Relaxed structures: FrK2F3

A uniaxial stress strained FrK2F3 along [0001]. Positive strain is tensile. Indices refer to the conventional cell of the ordered crystal (P-3m1). The atoms and the rest of the lattice relaxed, so that the only stress is the imposed one.

FrK2F3 (P-3m1), relaxed in SG4 (VASP):
{"group": "P-3m1", "cell": {"a": 3.964, "c": 9.809}, "sites": [["F", "1b", 0, 0, 0.5], ["F", "2d", "1/3", "2/3", 0.8031], ["Fr", "1a", 0, 0, 0], ["K", "2d", "1/3", "2/3", 0.3486]]}

FrK2F3 (P-3m1), relaxed in LAK (VASP):
{"group": "P-3m1", "cell": {"a": 3.956, "c": 9.617}, "sites": [["F", "1b", 0, 0, 0.5], ["F", "2d", "1/3", "2/3", 0.7961], ["Fr", "1a", 0, 0, 0], ["K", "2d", "1/3", "2/3", 0.352]]}

FrK2F3 (P-3m1), -1.2% uniaxial strain along [0001], relaxed in r2SCAN (our DFT code):
{"group": "P-3m1", "cell": {"a": 3.985, "c": 9.573}, "sites": [["F", "1b", 0, 0, 0.5], ["F", "2d", "1/3", "2/3", 0.7977], ["Fr", "1a", 0, 0, 0], ["K", "2d", "1/3", "2/3", 0.3512]]}

FrK2F3 (P-3m1), -1.2% uniaxial strain along [0001], relaxed in PBEsol (our DFT code):
{"group": "P-3m1", "cell": {"a": 3.948, "c": 9.596}, "sites": [["F", "1b", 0, 0, 0.5], ["F", "2d", "1/3", "2/3", 0.8007], ["Fr", "1a", 0, 0, 0], ["K", "2d", "1/3", "2/3", 0.3497]]}

FrK2F3 (P-3m1), -1.2% uniaxial strain along [0001], relaxed in SG4 (VASP):
{"group": "P-3m1", "cell": {"a": 3.98, "c": 9.692}, "sites": [["F", "1b", 0, 0, 0.5], ["F", "2d", "1/3", "2/3", 0.8025], ["Fr", "1a", 0, 0, 0], ["K", "2d", "1/3", "2/3", 0.3486]]}

FrK2F3 (P-3m1), -1.2% uniaxial strain along [0001], relaxed in LAK (VASP):
{"group": "P-3m1", "cell": {"a": 3.973, "c": 9.492}, "sites": [["F", "1b", 0, 0, 0.5], ["F", "2d", "1/3", "2/3", 0.7953], ["Fr", "1a", 0, 0, 0], ["K", "2d", "1/3", "2/3", 0.3529]]}

FrK2F3 (P-3m1), -1.2% uniaxial strain along [0001], relaxed in HSE06 (our DFT code):
{"group": "P-3m1", "cell": {"a": 4.009, "c": 9.723}, "sites": [["F", "1b", 0, 0, 0.5], ["F", "2d", "1/3", "2/3", 0.8008], ["Fr", "1a", 0, 0, 0], ["K", "2d", "1/3", "2/3", 0.3498]]}

FrK2F3 (P-3m1), +1.2% uniaxial strain along [0001], relaxed in r2SCAN (our DFT code):
{"group": "P-3m1", "cell": {"a": 3.954, "c": 9.806}, "sites": [["F", "1b", 0, 0, 0.5], ["F", "2d", "1/3", "2/3", 0.7991], ["Fr", "1a", 0, 0, 0], ["K", "2d", "1/3", "2/3", 0.3503]]}

FrK2F3 (P-3m1), +1.2% uniaxial strain along [0001], relaxed in PBEsol (our DFT code):
{"group": "P-3m1", "cell": {"a": 3.919, "c": 9.83}, "sites": [["F", "1b", 0, 0, 0.5], ["F", "2d", "1/3", "2/3", 0.8021], ["Fr", "1a", 0, 0, 0], ["K", "2d", "1/3", "2/3", 0.3489]]}

FrK2F3 (P-3m1), +1.2% uniaxial strain along [0001], relaxed in SG4 (VASP):
{"group": "P-3m1", "cell": {"a": 3.95, "c": 9.928}, "sites": [["F", "1b", 0, 0, 0.5], ["F", "2d", "1/3", "2/3", 0.8037], ["Fr", "1a", 0, 0, 0], ["K", "2d", "1/3", "2/3", 0.3479]]}

FrK2F3 (P-3m1), +1.2% uniaxial strain along [0001], relaxed in LAK (VASP):
{"group": "P-3m1", "cell": {"a": 3.941, "c": 9.723}, "sites": [["F", "1b", 0, 0, 0.5], ["F", "2d", "1/3", "2/3", 0.7968], ["Fr", "1a", 0, 0, 0], ["K", "2d", "1/3", "2/3", 0.3519]]}

FrK2F3 (P-3m1), +1.2% uniaxial strain along [0001], relaxed in HSE06 (our DFT code):
{"group": "P-3m1", "cell": {"a": 3.98, "c": 9.96}, "sites": [["F", "1b", 0, 0, 0.5], ["F", "2d", "1/3", "2/3", 0.802], ["Fr", "1a", 0, 0, 0], ["K", "2d", "1/3", "2/3", 0.349]]}

FrK2F3 (P-3m1), +2.4% uniaxial strain along [0001], relaxed in r2SCAN (our DFT code):
{"group": "P-3m1", "cell": {"a": 3.94, "c": 9.922}, "sites": [["F", "1b", 0, 0, 0.5], ["F", "2d", "1/3", "2/3", 0.7998], ["Fr", "1a", 0, 0, 0], ["K", "2d", "1/3", "2/3", 0.3499]]}

FrK2F3 (P-3m1), +2.4% uniaxial strain along [0001], relaxed in PBEsol (our DFT code):
{"group": "P-3m1", "cell": {"a": 3.906, "c": 9.946}, "sites": [["F", "1b", 0, 0, 0.5], ["F", "2d", "1/3", "2/3", 0.8027], ["Fr", "1a", 0, 0, 0], ["K", "2d", "1/3", "2/3", 0.3486]]}

FrK2F3 (P-3m1), +2.4% uniaxial strain along [0001], relaxed in SG4 (VASP):
{"group": "P-3m1", "cell": {"a": 3.937, "c": 10.045}, "sites": [["F", "1b", 0, 0, 0.5], ["F", "2d", "1/3", "2/3", 0.8043], ["Fr", "1a", 0, 0, 0], ["K", "2d", "1/3", "2/3", 0.3476]]}

FrK2F3 (P-3m1), +2.4% uniaxial strain along [0001], relaxed in LAK (VASP):
{"group": "P-3m1", "cell": {"a": 3.926, "c": 9.838}, "sites": [["F", "1b", 0, 0, 0.5], ["F", "2d", "1/3", "2/3", 0.7975], ["Fr", "1a", 0, 0, 0], ["K", "2d", "1/3", "2/3", 0.3514]]}

FrK2F3 (P-3m1), +2.4% uniaxial strain along [0001], relaxed in HSE06 (our DFT code):
{"group": "P-3m1", "cell": {"a": 3.967, "c": 10.078}, "sites": [["F", "1b", 0, 0, 0.5], ["F", "2d", "1/3", "2/3", 0.8026], ["Fr", "1a", 0, 0, 0], ["K", "2d", "1/3", "2/3", 0.3487]]}

FrK2F3 (P-3m1), +2.4% uniaxial strain along [0001], other dimensions held, relaxed in r2SCAN (our DFT code):
{"group": "P-3m1", "cell": {"a": 3.969, "c": 9.922}, "sites": [["F", "1b", 0, 0, 0.5], ["F", "2d", "1/3", "2/3", 0.8002], ["Fr", "1a", 0, 0, 0], ["K", "2d", "1/3", "2/3", 0.3496]]}

FrK2F3 (P-3m1), +2.4% uniaxial strain along [0001], other dimensions held, relaxed in PBEsol (our DFT code):
{"group": "P-3m1", "cell": {"a": 3.933, "c": 9.946}, "sites": [["F", "1b", 0, 0, 0.5], ["F", "2d", "1/3", "2/3", 0.8029], ["Fr", "1a", 0, 0, 0], ["K", "2d", "1/3", "2/3", 0.3486]]}

FrK2F3 (P-3m1), +2.4% uniaxial strain along [0001], other dimensions held, relaxed in SG4 (VASP):
{"group": "P-3m1", "cell": {"a": 3.964, "c": 10.045}, "sites": [["F", "1b", 0, 0, 0.5], ["F", "2d", "1/3", "2/3", 0.8047], ["Fr", "1a", 0, 0, 0], ["K", "2d", "1/3", "2/3", 0.3478]]}

FrK2F3 (P-3m1), +2.4% uniaxial strain along [0001], other dimensions held, relaxed in LAK (VASP):
{"group": "P-3m1", "cell": {"a": 3.957, "c": 9.838}, "sites": [["F", "1b", 0, 0, 0.5], ["F", "2d", "1/3", "2/3", 0.7978], ["Fr", "1a", 0, 0, 0], ["K", "2d", "1/3", "2/3", 0.3511]]}

FrK2F3 (P-3m1), +2.4% uniaxial strain along [0001], other dimensions held, relaxed in HSE06 (our DFT code):
{"group": "P-3m1", "cell": {"a": 3.994, "c": 10.078}, "sites": [["F", "1b", 0, 0, 0.5], ["F", "2d", "1/3", "2/3", 0.8028], ["Fr", "1a", 0, 0, 0], ["K", "2d", "1/3", "2/3", 0.3488]]}
